Relaxed surfaces of ZrSnO4 (Cmmm)

Miller indices refer to the conventional cell with roughly a = 6.8 Å, b = 6.8 Å, c = 3.2 Å. A slab's termination, or an adsorbate's site, needn't be the most stable one. Unless it was free, the lattice is the bulk crystal's, which may come from another functional.

A (010) slab (20 O, 5 Sn and 5 Zr atoms), relaxed in r2SCAN:
30
Lattice="3.2181 0 0 0 6.866 0 0 0 31.2693" pbc="T T F"
O 1.609 0 7.518
Zr 0 0 8.65
O 0 2.176 8.652
O 0 4.69 8.652
Sn 1.609 3.433 8.935
O 1.609 0 10.159
O 1.609 3.433 10.916
Sn 1.609 0 12.179
O 0 1.341 12.245
O 0 5.525 12.245
Zr 0 3.433 12.297
O 1.609 3.433 13.584
O 1.609 0 14.286
Zr 0 0 15.635
O 0 2.12 15.635
Sn 1.609 3.433 15.635
O 0 4.746 15.635
O 1.609 0 16.984
O 1.609 3.433 17.685
O 0 1.341 19.024
Zr 0 3.433 18.973
O 0 5.525 19.024
Sn 1.609 0 19.09
O 1.609 3.433 20.353
O 1.609 0 21.11
Sn 1.609 3.433 22.334
Zr 0 0 22.619
O 0 2.176 22.618
O 0 4.69 22.618
O 1.609 0 23.751

A (100) slab (20 O, 5 Sn and 5 Zr atoms), relaxed in r2SCAN:
30
Lattice="3.2181 0 0 0 6.7986 0 0 0 31.3743" pbc="T T F"
O 0 0 7.454
Sn 1.609 0 8.613
O 1.609 2.123 8.725
O 1.609 4.676 8.725
Zr 0 3.399 8.98
O 0 0 10.118
O 0 3.399 10.96
Zr 0 0 12.165
O 1.609 1.357 12.238
O 1.609 5.441 12.238
Sn 1.609 3.399 12.323
O 0 3.399 13.585
O 0 0 14.35
Sn 1.609 0 15.687
O 1.609 2.075 15.687
Zr 0 3.399 15.687
O 1.609 4.723 15.687
O 0 0 17.024
O 0 3.399 17.789
O 1.609 1.357 19.136
Sn 1.609 3.399 19.052
O 1.609 5.441 19.136
Zr 0 0 19.21
O 0 3.399 20.414
O 0 0 21.256
Zr 0 3.399 22.394
O 1.609 2.123 22.649
O 1.609 4.676 22.649
Sn 1.609 0 22.762
O 0 0 23.92

A (130) slab (20 O, 5 Sn and 5 Zr atoms), relaxed in r2SCAN with the first 12 atoms held:
30
Lattice="3.2181 0 0 0 10.8454 0 0 0 26.3669" pbc="T T F"
O 0 2.32 11.583
O 1.609 8.232 11.804
Sn 1.609 1.065 11.997
O 1.609 4.744 12.189
O 0 10.656 12.411
Zr 0 8.651 13.073
O 0 6.646 13.735
O 1.609 1.712 13.956
Sn 1.609 5.391 14.149
O 1.609 9.07 14.341
O 0 4.136 14.563
Zr 0 2.131 15.225
O 1.609 10.835 7.552
Zr 0 10.796 8.701
O 0 8.77 9.205
O 1.609 3.95 9.679
Sn 1.609 7.59 9.92
O 0 6.372 10.011
O 1.609 0.403 10.07
Zr 0 4.23 10.819
O 0 0.101 16.007
O 1.609 6.058 16.059
Sn 1.609 9.639 16.274
O 1.609 2.454 16.503
O 0 8.568 16.898
Zr 0 6.378 17.537
O 0 4.361 18.176
Sn 1.609 3.013 18.476
O 1.609 6.837 18.574
O 0 1.968 19.095
